Relaxed crystal structures

Mn2Co3Ga (P-3m1), relaxed in r2SCAN:
{"group": "P-3m1", "cell": {"a": 4.052, "c": 9.943}, "sites": [["Mn", "1a", 0, 0, 0], ["Mn", "1b", 0, 0, 0.5], ["Mn", "2d", "1/3", "2/3", 0.1622], ["Co", "2c", 0, 0, 0.2517], ["Co", "2d", "1/3", "2/3", 0.4151], ["Co", "2d", "1/3", "2/3", 0.9167], ["Ga", "2d", "1/3", "2/3", 0.668]]}

Mn2Co3Ge (P-3m1), relaxed in r2SCAN:
{"group": "P-3m1", "cell": {"a": 4.018, "c": 9.855}, "sites": [["Mn", "1a", 0, 0, 0], ["Mn", "1b", 0, 0, 0.5], ["Mn", "2d", "1/3", "2/3", 0.1659], ["Co", "2c", 0, 0, 0.2511], ["Co", "2d", "1/3", "2/3", 0.418], ["Co", "2d", "1/3", "2/3", 0.9163], ["Ge", "2d", "1/3", "2/3", 0.6671]]}

Mn2Rh3Sb (P-3m1), relaxed in r2SCAN:
{"group": "P-3m1", "cell": {"a": 4.388, "c": 10.785}, "sites": [["Mn", "1a", 0, 0, 0], ["Mn", "1b", 0, 0, 0.5], ["Mn", "2d", "1/3", "2/3", 0.1576], ["Rh", "2c", 0, 0, 0.2501], ["Rh", "2d", "1/3", "2/3", 0.4177], ["Rh", "2d", "1/3", "2/3", 0.917], ["Sb", "2d", "1/3", "2/3", 0.671]]}

Mn2Ni3In (P-3m1), relaxed in r2SCAN:
{"group": "P-3m1", "cell": {"a": 4.208, "c": 10.391}, "sites": [["Mn", "1a", 0, 0, 0], ["Mn", "1b", 0, 0, 0.5], ["Mn", "2d", "1/3", "2/3", 0.1633], ["Ni", "2c", 0, 0, 0.2392], ["Ni", "2d", "1/3", "2/3", 0.4183], ["Ni", "2d", "1/3", "2/3", 0.9237], ["In", "2d", "1/3", "2/3", 0.6694]]}

Mn2Rh3Bi (P-3m1), relaxed in r2SCAN:
{"group": "P-3m1", "cell": {"a": 4.44, "c": 11.022}, "sites": [["Mn", "1a", 0, 0, 0], ["Mn", "1b", 0, 0, 0.5], ["Mn", "2d", "1/3", "2/3", 0.1541], ["Rh", "2c", 0, 0, 0.2423], ["Rh", "2d", "1/3", "2/3", 0.418], ["Rh", "2d", "1/3", "2/3", 0.9215], ["Bi", "2d", "1/3", "2/3", 0.6726]]}

Mn2Co3As (P63/mmc), relaxed in r2SCAN:
{"group": "P6_3/mmc", "cell": {"a": 4.804, "c": 7.748}, "sites": [["Mn", "4f", "1/3", "2/3", 0.0711], ["As", "2a", 0, 0, 0], ["Co", "6h", 0.8269, 0.6538, 0.25]]}

Mn2Rh3Bi (P4/nmm), relaxed in r2SCAN:
{"group": "P4/nmm", "origin": 1, "cell": {"a": 4.446, "c": 9.492}, "sites": [["Mn", "2c", 0, 0.5, 0.9968], ["Mn", "2c", 0, 0.5, 0.6771], ["Bi", "2c", 0, 0.5, 0.3273], ["Rh", "4f", 0, 0, 0.1578], ["Rh", "2b", 0, 0, 0.5]]}

Mn2Co3Ni (Cmmm), relaxed in r2SCAN:
{"group": "Cmmm", "cell": {"a": 4.024, "b": 12.07, "c": 2.865}, "sites": [["Ni", "2a", 0, 0, 0], ["Mn", "4i", 0, 0.3319, 0], ["Co", "2c", 0.5, 0, 0.5], ["Co", "4j", 0, 0.1613, 0.5]]}
